Relaxed point defects in USi2 (P6/mmm)

Each is one defect in a periodic cell, named by the atoms that it adds and removes. Nearby atoms may have rearranged, and its site needn't be the most stable one. Unless it was free, the lattice is the bulk crystal's, which may come from another functional.

One U vacancy (Si32U15, net moment 1.8 μB), relaxed in PBEsol:
47
Lattice="0 -6.9495 7.5391 0 6.9495 7.5391 -7.9622 6.9495 0" pbc="T T T"
Si -1.992 1.156 1.807
Si -5.975 5.794 1.811
Si -3.97 2.317 1.901
Si -3.986 4.632 1.904
U -0.002 0 3.745
U -5.982 3.475 3.77
U -1.973 3.475 3.77
U -3.987 6.95 3.772
Si -1.991 -1.154 5.628
Si -1.991 1.154 5.628
Si -3.986 2.317 5.635
Si -7.96 4.631 5.641
Si -3.97 4.632 5.638
Si -5.976 5.795 5.633
Si -5.976 8.104 5.633
Si -7.96 9.268 5.641
Si -5.975 1.155 5.728
Si -7.961 2.324 5.73
Si -1.992 5.793 5.732
Si -7.961 11.575 5.73
U -2.011 -3.436 7.539
U -3.94 0 7.539
U -0.009 0 7.539
U -2.011 3.436 7.539
U -5.943 3.508 7.539
U -4.028 6.95 7.539
U -5.943 10.391 7.539
Si -7.961 2.324 9.348
Si -1.992 5.793 9.346
Si -7.961 11.575 9.348
Si -5.975 1.155 9.35
Si -3.986 2.317 9.443
Si -7.96 4.631 9.437
Si -3.97 4.632 9.44
Si -5.976 5.795 9.445
Si -5.976 8.104 9.445
Si -7.96 9.268 9.437
Si -1.991 -1.154 9.45
Si -1.991 1.154 9.45
U -0.002 0 11.333
U -5.982 3.475 11.309
U -1.973 3.475 11.309
U -3.987 6.95 11.307
Si -3.97 2.317 13.177
Si -3.986 4.632 13.174
Si -1.992 1.156 13.271
Si -5.975 5.794 13.267

One Si vacancy (Si31U16), relaxed in PBEsol:
47
Lattice="0 -6.9495 7.5391 0 6.9495 7.5391 -7.9622 6.9495 0" pbc="T T T"
Si -1.751 1.301 1.884
Si -3.918 2.279 1.885
Si -3.984 4.627 1.885
Si -5.97 5.871 1.886
U -0.005 -0.027 3.798
U -5.965 3.476 3.764
U -2.013 3.485 3.797
U -3.992 6.946 3.767
Si -5.972 1.152 5.643
Si -7.961 9.265 5.622
Si -1.995 -1.156 5.656
Si -1.996 1.153 5.666
Si -7.961 2.315 5.688
Si -3.98 2.315 5.654
Si -7.961 4.626 5.653
Si -3.98 4.63 5.656
Si -5.973 5.794 5.657
Si -1.996 5.794 5.654
Si -5.972 8.102 5.666
Si -7.961 11.575 5.654
U -2.013 -3.463 7.512
U -3.992 -0.003 7.542
U -0.005 -0.009 7.542
U -5.944 3.485 7.513
U -1.99 3.474 7.545
U -3.982 6.948 7.543
U -0.003 6.922 7.511
U -5.965 10.425 7.545
Si -1.935 -1.197 9.424
Si -2.012 1.144 9.424
Si -6.213 1.298 9.424
Si -4.042 2.279 9.424
Si -7.961 4.345 9.424
Si -3.975 4.626 9.424
Si -6.036 5.755 9.425
Si -1.998 5.87 9.424
Si -5.958 8.093 9.424
Si -7.96 9.264 9.424
Si -7.959 11.596 9.424
U -0.005 -0.008 11.306
U -5.944 3.484 11.335
U -1.99 3.474 11.302
U -3.981 6.949 11.305
Si -1.995 1.152 13.183
Si -3.979 2.315 13.194
Si -3.98 4.629 13.192
Si -5.973 5.793 13.191
